Relaxed structures: amorphous SiO2/HfO2 with an oxide layer of 75% Yb and 25% Nb

Each slab has the added oxide between SiO2 below and HfO2 above. Learned potentials melted, quenched and relaxed it. DFT then relaxed only its middle, for up to 12 steps.

A slab (Hf24Nb2O110Si24Yb6), relaxed in r2SCAN:
166
Lattice="10.5 0 0 0 10.5 0 0 0 29" pbc="T T F"
O 2.996 5.014 5.034
O 5.366 3.873 5.435
O 5.246 6.572 5.375
Si 4.455 5.193 5.737
O 0.257 4.085 5.999
O 7.318 8.254 5.97
Si 1.819 4.564 6.102
O 7.016 1.911 6.174
O 10.146 8.079 6.324
Si 5.887 7.631 6.46
O 3.101 0.407 6.555
O 2.465 3.141 6.623
Si 5.922 2.995 6.695
O 4.772 8.794 6.713
O 1.563 6.036 6.765
Si 8.675 8.676 6.807
O 8.685 10.321 6.856
O 2.119 8.527 7.141
Si 8.118 1.306 7.208
Si 0.922 7.451 7.204
Si 3.167 1.871 7.303
O 9.255 2.443 7.319
Si 3.418 9.474 7.288
O 4.248 5.209 7.395
O 4.739 2.2 7.451
Si 10.026 3.853 7.452
O 6.521 4.073 7.786
O 6.17 6.789 7.833
O 9.201 5.213 7.853
O 8.483 7.932 8.233
Si 5.619 5.339 8.305
O 7.323 1.287 8.623
O 0.644 3.569 8.606
O 0.328 7.123 8.698
O 2.486 1.594 8.759
Si 9.276 6.598 8.751
O 3.622 9.763 8.891
Si 2.589 0.284 9.666
O 5.232 5.566 9.869
O 1.245 9.874 10.043
Si 7.758 0.734 10.103
O 9.388 0.432 10.194
Si 0.54 3.576 10.246
O 8.966 6.137 10.205
O 6.888 9.85 10.366
O 9.509 3.265 10.626
O 0.979 5.044 10.73
O 1.457 2.475 11.015
O 3.037 6.589 11.032
O 3.255 0.657 11.109
O 4.896 8.146 11.115
Si 10.406 10.013 11.118
O 7.356 1.9 11.15
Si 4.682 6.404 11.165
Si 6.451 8.638 11.342
O 7.081 7.17 11.362
O 7.405 4.535 11.515
Si 8.17 5.971 11.585
O 9.296 8.86 11.607
Si 8.261 3.165 11.666
Si 1.664 6.006 11.806
Yb 2.712 8.798 11.87
Si 2.752 2.072 11.952
O 3.793 3.236 12.194
O 1.058 7.443 12.223
O 0.89 10.1 12.436
O 4.948 5.896 12.632
O 9.124 6.038 12.83
O 8.827 0.441 12.931
O 6.841 9.216 12.869
Si 8.553 9.381 12.985
O 8.762 3.01 13.184
O 1.858 5.294 13.239
O 2.301 1.513 13.392
O 3.618 9.579 13.569
Yb 3.772 4.643 13.863
Yb 10.389 6.799 14.239
O 9.08 8.594 14.271
Nb 1.699 10.461 14.399
Hf 8.912 1.607 14.553
Yb 5.459 10.113 14.587
O 1.386 8.561 14.837
O 0.221 0.951 15.038
O 7.654 0.119 15.274
O 3.36 3.052 15.314
O 8.212 6.588 15.512
O 3.163 5.834 15.733
O 2.89 0.391 15.897
O 7.887 2.797 15.871
O 5.457 1.335 15.956
O 5.596 5.052 16.027
O 5.863 8.72 16.1
Hf 8.162 8.44 16.16
O 0.399 6.134 16.392
Yb 7.587 4.914 16.623
Yb 2.053 7.515 16.597
Nb 3.715 1.949 16.677
Si 4.275 5.412 16.855
O 9.955 8.97 16.929
Hf 7.209 1.32 17.13
O 9.291 1.249 17.558
O 3.923 4.055 17.763
O 4.155 6.77 17.809
O 7.508 9.86 17.847
O 8.702 6.986 17.943
Hf 5.117 9.034 17.94
O 9.288 3.995 17.973
O 3.006 8.941 18.009
O 2.27 2.033 18.118
O 4.568 0.464 18.227
Hf 10.361 5.776 18.282
Hf 9.547 9.917 18.544
Hf 0.136 2.349 18.552
O 6.857 2.534 18.611
O 1.403 6.97 18.803
O 6.939 5.302 18.898
O 1.117 4.157 19.044
O 0.794 0.341 19.16
O 6.05 8.022 19.284
Hf 2.864 0.286 19.476
Hf 2.988 3.752 19.562
Hf 3.146 7.303 19.607
Hf 7.96 3.778 19.658
Hf 7.726 7.111 19.689
O 9.453 2.299 20.097
O 9.211 5.549 20.144
O 9.086 8.738 20.062
O 3.709 2.008 20.192
O 3.794 5.486 20.157
O 3.82 9.117 20.216
O 2.669 0.278 21.783
O 7.92 0.278 21.772
O 2.67 3.757 21.781
O 7.921 3.755 21.773
O 2.683 7.267 21.778
O 7.933 7.267 21.768
O 5.198 0.269 21.978
O 10.45 0.269 21.979
O 5.199 3.762 21.978
O 10.45 3.762 21.979
O 5.209 7.266 21.966
O 10.461 7.265 21.969
Hf 4.082 2.016 22.269
Hf 9.334 2.014 22.262
Hf 4.094 5.515 22.26
Hf 9.346 5.513 22.256
Hf 4.093 9.016 22.262
Hf 9.346 9.015 22.254
Hf 1.424 0.266 23.37
Hf 6.677 0.267 23.361
Hf 1.425 3.762 23.369
Hf 6.677 3.762 23.362
Hf 1.431 7.264 23.363
Hf 6.683 7.265 23.354
O 7.97 2.016 23.741
O 2.728 5.514 23.733
O 7.978 5.514 23.724
O 2.728 9.018 23.734
O 7.979 9.018 23.723
O 0.276 2.014 23.792
O 2.72 2.017 23.75
O 5.529 2.016 23.791
O 0.287 5.518 23.786
O 5.538 5.52 23.782
O 0.286 9.012 23.785
O 5.539 9.013 23.784

A slab (Hf24Nb2O110Si24Yb6), relaxed in r2SCAN:
166
Lattice="10.5 0 0 0 10.5 0 0 0 29" pbc="T T F"
O 10.183 8.895 5.045
O 0.717 1.18 5.269
O 9.416 6.224 5.317
O 10.373 3.712 5.394
O 7.665 4.291 5.666
Si 0.645 10.102 5.74
O 4.187 0.811 5.763
O 5.076 3.48 5.808
Si 9.2 7.764 5.811
O 2.51 2.918 5.945
O 7.568 8.087 5.865
O 2.205 9.547 5.896
Si 9.216 4.729 5.97
Si 0.905 2.618 6.071
O 4.89 8.663 6.218
Si 3.995 2.358 6.337
Si 6.223 4.49 6.414
O 5.842 6.102 6.376
Si 3.746 9.859 6.437
Si 6.169 7.696 6.674
O 10.27 10.38 7.074
O 9.73 7.758 7.346
O 9.373 4.705 7.6
O 0.59 2.769 7.691
O 6.368 3.982 7.942
O 4.166 2.169 7.957
Si 9.988 9.17 8.088
O 3.679 10.112 8.057
O 6.127 0.39 8.239
O 6.428 7.874 8.297
O 8.118 1.744 8.4
Si 10.389 3.931 8.613
Si 4.596 0.791 8.72
O 0.977 9.071 8.708
Si 7.405 3.118 8.843
O 8.571 9.499 8.765
Si 7.546 0.283 9.047
O 1.038 4.653 9.447
O 9.046 3.688 9.651
Si 6.287 7.8 9.924
O 4.426 1.076 10.251
O 6.83 3.135 10.348
Si 1.047 8.568 10.296
O 3.33 6.044 10.356
O 5.955 6.215 10.358
O 0.969 6.944 10.54
O 5.209 8.793 10.463
O 7.349 0.239 10.627
Si 1.789 5.557 10.591
O 10.095 9.057 10.844
O 7.641 7.976 10.993
O 2.239 9.218 11.117
Si 8.199 3.539 11.151
Si 4.653 5.92 11.29
Yb 5.328 10.489 11.723
O 8.898 2.274 11.844
Si 8.822 8.888 11.774
O 1.875 4.557 11.901
O 4.519 4.472 12.03
O 8.042 4.852 11.959
O 1.199 0.948 12.124
Si 2.105 10.174 12.48
O 4.981 6.923 12.56
Yb 7.423 6.534 12.847
O 8.739 10.186 12.754
Si 8.267 1.216 12.936
Si 3.18 4.346 12.991
O 9.052 7.833 13.029
O 3.599 10.458 12.997
Yb 0.717 2.601 13.218
O 6.697 1.259 13.251
O 1.208 9.261 13.534
O 10.097 4.3 13.64
O 5.938 9.037 13.555
O 2.888 2.933 13.699
Si 5.057 7.743 14.011
O 3.156 5.491 14.068
O 9.232 1.713 14.171
O 0.517 6.689 14.347
O 6.259 6.796 14.715
Hf 10.336 8.545 14.683
Si 10.203 5.336 14.802
Yb 6.059 0.084 15.014
O 3.845 7.973 14.992
O 8.677 5.843 15.225
O 0.947 2.142 15.325
Yb 2.331 6.629 15.566
Yb 3.012 2.23 15.809
O 8.605 8.543 15.936
O 0.245 10.261 15.86
Nb 9.769 1.359 16.017
O 0.738 4.857 16.013
O 4.324 0.598 16.058
O 7.899 0.645 16.085
O 4.539 3.859 16.198
Hf 7.465 7.009 16.305
O 0.975 8.081 16.435
O 6.125 9.045 16.589
O 9.903 2.703 17.455
O 5.87 6.033 17.589
O 2.363 0.627 17.666
O 2.668 5.868 17.687
Nb 4.345 4.675 17.795
Hf 0.993 9.575 17.754
Hf 7.616 9.876 17.756
Hf 4.434 10.055 17.843
O 6.136 0.8 17.905
O 2.574 3.281 17.865
O 9.558 5.553 17.892
O 9.606 0.16 17.969
Hf 0.64 4.346 17.961
O 2.933 8.687 18.323
O 7.958 7.855 18.35
O 4.954 3.451 19.096
O 5.644 8.88 19.052
O 0.532 8.151 19.157
Hf 2.36 1.78 19.343
Hf 9.482 6.803 19.328
Hf 2.39 7.064 19.343
Hf 9.538 1.743 19.358
O 7.944 2.92 19.358
Hf 6.129 7.036 19.379
Hf 6.28 1.964 19.464
O 0.679 2.991 19.577
O 4.19 0.726 19.684
O 0.885 0.444 19.827
O 7.823 0.369 19.825
O 0.866 5.684 19.765
O 4.263 6.11 19.765
O 7.748 5.913 19.956
O 2.552 1.687 21.476
O 6.051 1.685 21.476
O 9.558 1.689 21.477
O 2.55 6.937 21.474
O 6.055 6.934 21.472
O 9.562 6.939 21.475
O 2.548 4.41 21.672
O 6.051 4.407 21.669
O 9.552 4.41 21.669
O 2.553 9.66 21.675
O 6.052 9.657 21.67
O 9.554 9.66 21.674
Hf 0.803 0.275 21.962
Hf 4.301 0.273 21.961
Hf 7.801 0.272 21.961
Hf 0.801 5.527 21.958
Hf 4.299 5.522 21.954
Hf 7.8 5.522 21.957
Hf 2.548 2.937 23.061
Hf 6.048 2.936 23.061
Hf 9.551 2.939 23.061
Hf 2.552 8.186 23.061
Hf 6.052 8.183 23.059
Hf 9.555 8.188 23.063
O 0.802 1.645 23.434
O 4.3 1.64 23.434
O 7.797 1.64 23.432
O 0.802 6.893 23.435
O 4.303 6.888 23.428
O 7.802 6.89 23.428
O 0.798 4.087 23.488
O 4.3 4.081 23.482
O 7.8 4.083 23.483
O 0.804 9.335 23.491
O 4.304 9.33 23.486
O 7.8 9.332 23.487

A slab (Hf24Nb2O110Si24Yb6), relaxed in r2SCAN:
166
Lattice="10.5 0 0 0 10.5 0 0 0 29" pbc="T T F"
O 1.71 0.561 5.103
O 2.025 3.406 5.231
O 8.828 3.955 5.542
O 2.77 6.049 5.493
O 9.518 6.581 5.483
O 4.935 7.755 5.606
O 2.35 8.626 5.611
O 10.242 9.147 5.577
Si 1.447 2 5.824
O 10.325 1.927 5.947
Si 1.227 9.735 5.946
O 7.623 1.511 6.052
Si 3.375 7.465 6.061
Si 2.111 4.739 6.207
O 7.717 8.217 6.157
Si 8.882 2.516 6.319
Si 9.522 5.212 6.325
Si 9.323 7.994 6.265
Si 6.15 8.318 6.577
O 0.576 4.932 6.705
O 5.924 9.937 6.67
Si 6.875 0.625 7.218
O 2.175 1.933 7.281
O 3.033 4.495 7.502
O 1.116 10.161 7.536
O 8.635 5.38 7.693
O 3.365 7.484 7.687
O 9.944 7.774 7.771
O 8.842 2.826 7.917
O 5.944 7.46 7.957
O 8.086 10.448 8.063
O 5.98 1.523 8.21
Si 1.67 0.915 8.434
Si 8.258 4.146 8.668
Si 4.543 7.228 8.776
O 6.67 3.954 8.892
Si 3.283 4.455 9.065
O 0.599 1.835 9.277
Si 5.721 2.675 9.317
O 4.19 3.156 9.406
O 4.171 5.77 9.443
O 2.735 0.388 9.511
Si 9.795 7.668 9.463
O 1.787 4.247 9.699
Si 8.138 10.23 9.67
O 9.521 4.062 9.806
O 9.255 9.141 9.911
Si 0.485 3.292 9.957
O 4.509 8.292 9.966
O 6.686 9.734 10.143
O 0.77 7.676 10.195
O 8.983 6.518 10.264
O 8.507 1.091 10.499
O 6.139 2.197 10.788
Si 5.43 9.169 10.974
Si 2.935 0.108 11.102
O 4.515 10.464 11.396
Si 7.558 1.942 11.541
O 0.451 3.204 11.586
O 2.238 9.276 11.609
Si 1.062 8.187 11.726
O 2.271 1.331 11.932
Yb 9.284 5.077 11.919
O 8.175 3.301 12.043
O 5.88 8.312 12.232
O 1.72 6.893 12.52
O 10.34 8.829 12.572
O 7.284 0.825 12.731
Si 1.25 2.295 12.697
O 7.85 5.793 13.343
O 0.087 1.671 13.678
O 2.062 3.3 13.66
O 0.164 5.047 13.818
Yb 9.347 10.236 13.755
Yb 6.532 7.465 13.931
Nb 1.876 6.016 14.237
Nb 6.208 0.547 14.371
O 4.483 10.075 14.417
O 7.456 9.231 14.535
O 3.671 5.39 14.609
O 5.471 2.174 14.945
Si 7.946 5.199 14.876
O 8.753 3.794 15.122
Hf 0.277 3.392 15.177
O 7.887 0.997 15.297
Yb 3.534 3.214 15.263
O 1.533 7.501 15.302
O 6.416 4.864 15.364
O 4.984 7.751 15.472
O 8.387 6.526 15.708
O 9.819 9.422 15.659
O 1.77 2.057 15.922
O 1.64 4.718 15.894
Si 4.544 9.27 15.863
O 5.883 10.121 16.389
Yb 7.176 2.877 16.607
Yb 4.927 5.87 16.582
Hf 7.978 9.826 16.736
Hf 0.619 8.482 16.845
O 3.296 9.346 16.9
O 4.403 3.793 17.158
O 0.08 3.378 17.305
O 0.077 6.537 17.489
O 8.034 1.071 17.653
O 8.089 4.378 17.719
O 3.045 6.184 17.672
O 6.553 6.889 17.652
O 0.596 10.468 17.694
Hf 1.289 1.863 17.818
Hf 8.524 6.183 17.78
O 3.332 1.308 17.869
Hf 1.371 5.048 17.957
O 9.369 8.726 18.07
O 6.156 2.534 18.532
O 6.938 9.462 18.673
O 2.245 3.399 18.831
Hf 4.203 2.726 18.895
Hf 3.24 10.072 18.899
O 1.725 8.565 18.985
Hf 6.935 0.859 19.325
O 4.495 8.61 19.32
Hf 3.181 7.026 19.473
Hf 6.434 7.64 19.473
Hf 10.398 9.749 19.534
O 8.201 6.588 19.726
O 4.849 0.776 19.84
O 1.536 0.551 19.858
O 1.591 5.88 19.85
O 4.989 6.141 19.884
O 8.816 0.442 19.974
O 3.278 2.145 21.531
O 10.272 2.149 21.525
O 6.778 2.152 21.536
O 3.287 7.394 21.526
O 6.793 7.4 21.53
O 10.277 7.395 21.521
O 3.283 4.866 21.727
O 6.782 4.873 21.733
O 10.282 4.867 21.722
O 3.285 10.118 21.718
O 6.783 10.122 21.725
O 10.28 10.121 21.715
Hf 1.531 0.733 22.004
Hf 5.033 0.737 22.017
Hf 8.531 0.741 22.01
Hf 1.532 5.98 22.008
Hf 5.033 5.984 22.015
Hf 8.535 5.988 22.012
Hf 3.279 3.395 23.118
Hf 6.78 3.402 23.123
Hf 10.278 3.396 23.114
Hf 3.284 8.647 23.109
Hf 6.788 8.65 23.115
Hf 10.283 8.649 23.105
O 1.523 2.099 23.479
O 5.026 2.103 23.492
O 8.531 2.107 23.488
O 1.53 4.543 23.542
O 5.027 4.546 23.547
O 8.532 4.55 23.543
O 1.532 7.352 23.474
O 5.038 7.353 23.485
O 8.543 7.356 23.487
O 1.534 9.794 23.529
O 5.033 9.794 23.539
O 8.536 9.8 23.537

A slab (Hf24Nb2O110Si24Yb6), relaxed in r2SCAN:
166
Lattice="10.5 0 0 0 10.5 0 0 0 30" pbc="T T F"
O 8.546 9.016 5.493
O 9.991 1.163 5.69
O 8.214 6.169 5.723
O 1.482 3.083 6.119
O 9.409 3.753 6.136
Si 9.007 10.452 6.245
O 6.736 4.058 6.319
Si 7.879 7.685 6.257
O 2.165 5.665 6.402
O 6.249 7.796 6.412
O 7.59 0.715 6.462
Si 10.462 2.546 6.479
Si 8.198 4.75 6.566
O 4.088 3.887 6.739
O 3.49 7.952 6.705
Si 2.477 4.132 6.887
O 5.176 10.099 6.928
Si 4.969 8.501 7.15
Si 2.273 7.023 7.3
O 0.841 7.789 7.349
Si 5.566 3.624 7.367
Si 6.334 0.602 7.48
O 9.816 9.944 7.57
O 5.664 2.043 7.68
O 8.616 7.689 7.694
O 10.492 2.224 8.062
Si 10.016 8.405 8.071
O 8.33 4.993 8.183
O 2.137 4.033 8.471
O 4.992 8.235 8.739
O 6.987 0.029 8.845
O 5.89 4.426 8.766
O 2.608 6.528 8.825
Si 7.31 4.896 9.447
Si 10.257 1.845 9.579
Si 1.958 5.218 9.585
O 8.673 1.727 9.709
O 10.198 8.413 9.675
O 0.4 5.535 10.095
Si 7.572 0.656 10.212
O 6.936 6.282 10.181
O 0.548 0.63 10.331
Si 4.868 8.289 10.347
O 0.282 3.092 10.421
O 8.372 4.289 10.551
O 3.977 9.615 10.781
Si 9.98 4.408 10.866
O 2.79 4.856 10.899
O 4.258 6.944 11.017
O 8.458 10.035 10.976
O 6.456 1.361 11.054
O 6.289 8.511 11.11
Si 9.497 8.826 11.073
Si 7.146 7.18 11.519
O 8.738 7.54 11.688
O 5.224 4.419 11.817
Si 4.036 5.477 11.755
Si 0.642 0.419 11.952
O 0.125 9.346 12.164
Si 3.716 10.228 12.25
O 2.185 0.272 12.422
O 10.093 4.323 12.484
Yb 6.106 2.685 12.562
O 4.5 1.044 12.833
O 10.359 1.555 12.802
O 6.667 6.613 12.935
O 3.443 5.864 13.238
O 8.055 2.784 13.25
Si 9.629 2.971 13.321
O 3.913 8.972 13.308
O 2.116 2.824 13.836
Yb 2.376 7.447 13.768
Nb 3.502 1.815 14.49
O 5.076 3.052 14.645
O 0.913 6.206 14.74
O 10.09 3.405 14.846
Yb 6.983 6.384 14.932
O 6.13 0.399 15.006
Yb 4.818 9.245 15.233
O 3.297 0.177 15.34
Yb 1.592 4.05 15.472
O 8.852 5.683 15.609
O 3.237 7.788 15.715
O 7.734 2.849 15.93
Si 10.288 6.439 15.852
O 6.885 8.28 15.866
O 3.065 2.749 16.24
O 10.036 7.964 16.222
Nb 7.143 1.15 16.326
O 8.679 0.066 16.368
O 6.026 5.329 16.441
Hf 4.755 3.787 16.526
O 3.277 5.339 16.506
Hf 9.239 3.838 16.691
O 0.338 2.816 17.148
O 0.253 5.442 17.095
Si 3.34 6.876 17.065
Hf 8.496 8.749 17.107
O 5.562 1.986 17.277
O 4.628 7.356 17.927
O 2.235 7.112 18.295
O 7.735 7.324 18.362
O 7.4 0.835 18.495
O 7.913 4.009 18.465
O 2.657 0.824 18.573
O 5.123 4.064 18.629
Yb 6.126 5.985 18.601
O 2.437 4.047 18.728
Hf 1.284 2.195 18.855
O 9.303 9.209 18.983
Hf 6.355 2.497 19.083
Hf 1.095 5.548 19.085
O 0.056 3.844 19.592
O 10.36 1.153 19.699
O 4.704 9.309 19.882
O 9.939 6.219 19.994
Hf 8.657 0.424 20.074
Hf 3.572 7.719 20.084
Hf 3.556 0.388 20.226
Hf 3.722 4.072 20.244
O 4.656 5.972 20.235
Hf 8.564 7.683 20.156
O 4.866 2.161 20.307
Hf 8.827 4.336 20.276
O 7.765 2.428 20.622
O 7.462 5.874 20.618
O 2.316 2.393 20.713
O 2.205 5.82 20.702
O 2.306 9.281 20.713
O 7.565 9.329 20.79
O 3.473 0.598 22.322
O 8.725 0.6 22.331
O 3.472 4.102 22.324
O 8.722 4.103 22.331
O 3.474 7.601 22.322
O 8.725 7.599 22.33
O 0.946 0.605 22.522
O 6.197 0.607 22.522
O 0.944 4.105 22.519
O 6.197 4.106 22.522
O 0.946 7.604 22.521
O 6.198 7.606 22.524
Hf 2.06 2.356 22.807
Hf 7.312 2.356 22.814
Hf 2.061 5.855 22.807
Hf 7.312 5.856 22.816
Hf 2.062 9.355 22.807
Hf 7.313 9.356 22.815
Hf 4.724 0.604 23.907
Hf 9.977 0.604 23.914
Hf 4.725 4.104 23.908
Hf 9.977 4.104 23.913
Hf 4.725 7.605 23.909
Hf 9.977 7.604 23.913
O 0.623 2.356 24.335
O 3.43 2.353 24.277
O 5.871 2.355 24.335
O 8.681 2.356 24.287
O 0.625 5.854 24.334
O 3.432 5.856 24.279
O 5.872 5.854 24.336
O 8.682 5.856 24.289
O 0.624 9.356 24.334
O 3.432 9.352 24.28
O 5.871 9.357 24.335
O 8.683 9.352 24.288

A slab (Hf24Nb2O110Si24Yb6), relaxed in r2SCAN:
166
Lattice="10.5 0 0 0 10.5 0 0 0 29" pbc="T T F"
O 1.194 2.421 5.022
O 9.444 0.815 5.382
O 3.773 2.955 5.448
O 1.853 4.984 5.405
O 1.628 7.661 5.5
Si 2.246 3.444 5.74
O 3.962 6.274 5.726
O 5.391 8.342 5.656
O 7.312 9.922 5.681
O 5.031 0.62 5.796
Si 0.433 1.247 5.844
O 1.341 10.381 5.801
O 9.752 8.802 5.971
Si 2.404 6.354 6.095
O 6.418 5.698 6.227
Si 0.856 8.887 6.239
Si 8.786 10.09 6.234
Si 5.823 9.786 6.27
Si 4.861 2.137 6.355
O 6.269 3.005 6.367
Si 5.295 6.881 6.37
Si 6.443 4.4 7.219
O 0.125 1.775 7.348
O 2.088 3.343 7.339
O 2.34 6.485 7.724
O 1.108 8.76 7.836
O 8.699 10.322 7.849
O 4.353 1.982 7.906
O 5.719 9.681 7.899
O 5.27 7.155 7.972
O 5.158 4.375 8.215
Si 0.986 2.712 8.328
O 7.704 4.504 8.25
Si 1.553 7.498 8.738
Si 5.941 8.342 8.827
O 0.121 3.906 8.975
Si 4.745 3.003 9.072
O 0.24 6.642 9.067
O 7.553 8.272 9.06
Si 8.427 9.636 9.29
O 1.423 1.751 9.539
O 5.97 2.284 9.813
Si 7.846 4.405 9.872
Si 0.033 5.283 9.896
O 2.418 8.063 9.952
O 7.576 0.248 10.095
O 3.582 2.908 10.199
O 5.264 8.51 10.258
O 9.637 9.258 10.303
O 8.277 2.913 10.42
O 9.009 5.371 10.396
O 6.473 4.961 10.54
O 3.06 0.102 10.647
Si 7.218 1.707 10.617
Si 2.574 1.67 10.663
O 1.002 5.558 11.192
Si 2.542 9.136 11.164
Si 5.166 8.296 11.852
Si 10.059 9.52 11.859
O 1.14 9.191 11.952
Si 6.103 5.257 12.094
O 9.925 0.632 12.182
O 6.943 1.509 12.218
O 2.158 2.021 12.175
O 5.689 6.82 12.22
O 3.611 8.515 12.212
O 0.053 3.693 12.451
O 6.015 9.447 12.623
O 5.13 4.117 12.666
Si 0.815 5.102 12.749
O 7.459 4.979 12.975
O 9.233 8.776 13.041
Si 6.143 0.425 13.267
Nb 0.059 2.028 13.35
O 2.234 4.99 13.534
O 4.88 1.34 13.597
Yb 3.536 3.016 13.582
O 10.402 5.94 13.866
Yb 6.941 3.081 13.988
O 9.009 2.575 14.203
O 7.186 0.403 14.511
O 1.563 2.664 14.541
Yb 8.297 6.222 14.452
O 5.88 6.312 14.91
Yb 8.913 9.754 14.866
O 0.011 0.635 15.056
O 5.314 3.466 15.32
Yb 1.541 5.794 15.502
O 7.724 4.554 15.764
O 8.349 7.9 15.83
Nb 5.42 5.147 16.173
O 2.276 7.612 16.16
Hf 0.981 1.928 16.251
O 3.458 5.087 16.328
O 0.266 4.043 16.417
O 2.67 0.931 16.47
Hf 8.976 3.994 17.256
O 9.799 1.967 17.604
O 6.401 6.348 17.656
O 9.308 9.584 17.736
O 9.092 5.982 17.791
Hf 8.062 7.799 17.805
O 7.324 2.535 17.959
O 1.28 6.04 17.974
Hf 2.484 7.782 18.044
O 6.843 9.639 17.961
O 1.414 9.544 18.075
O 1.838 2.491 18.201
Hf 2.83 0.527 18.343
Hf 8.251 0.71 18.328
Yb 2.769 4.479 18.322
O 4.86 4.083 18.49
O 3.929 9.209 18.547
O 3.761 6.411 18.99
O 4.579 1.131 19.139
O 9.577 4.064 19.28
Hf 5.935 2.66 19.399
Hf 5.604 5.972 19.466
Hf 10.449 5.984 19.459
O 9.334 7.765 19.509
Hf 0.064 9.423 19.523
Hf 5.591 9.691 19.474
Hf 0.307 2.466 19.55
O 9.538 0.748 19.824
O 6.497 7.81 19.89
O 1.58 0.738 20.021
O 6.91 0.794 19.975
O 1.464 4.303 20.05
O 1.365 7.768 19.965
O 6.778 4.381 20.076
O 0.306 2.549 21.628
O 5.556 2.547 21.629
O 0.305 6.05 21.627
O 5.554 6.05 21.628
O 5.554 9.548 21.627
O 0.305 9.551 21.626
O 2.834 2.541 21.824
O 8.083 2.543 21.825
O 2.833 6.04 21.823
O 8.084 6.041 21.826
O 2.833 9.541 21.823
O 8.083 9.541 21.823
Hf 1.72 0.792 22.113
Hf 6.97 0.791 22.111
Hf 1.721 4.291 22.112
Hf 6.971 4.293 22.113
Hf 1.721 7.792 22.11
Hf 6.97 7.792 22.112
Hf 4.306 2.541 23.214
Hf 9.557 2.542 23.213
Hf 4.306 6.041 23.213
Hf 9.557 6.042 23.212
Hf 4.306 9.54 23.212
Hf 9.556 9.541 23.212
O 0.352 0.796 23.585
O 3.161 0.79 23.638
O 5.602 0.793 23.584
O 8.411 0.791 23.636
O 0.352 4.297 23.582
O 3.16 4.29 23.638
O 5.601 4.296 23.585
O 8.411 4.291 23.64
O 0.352 7.797 23.583
O 3.161 7.79 23.636
O 5.601 7.796 23.585
O 8.412 7.791 23.637
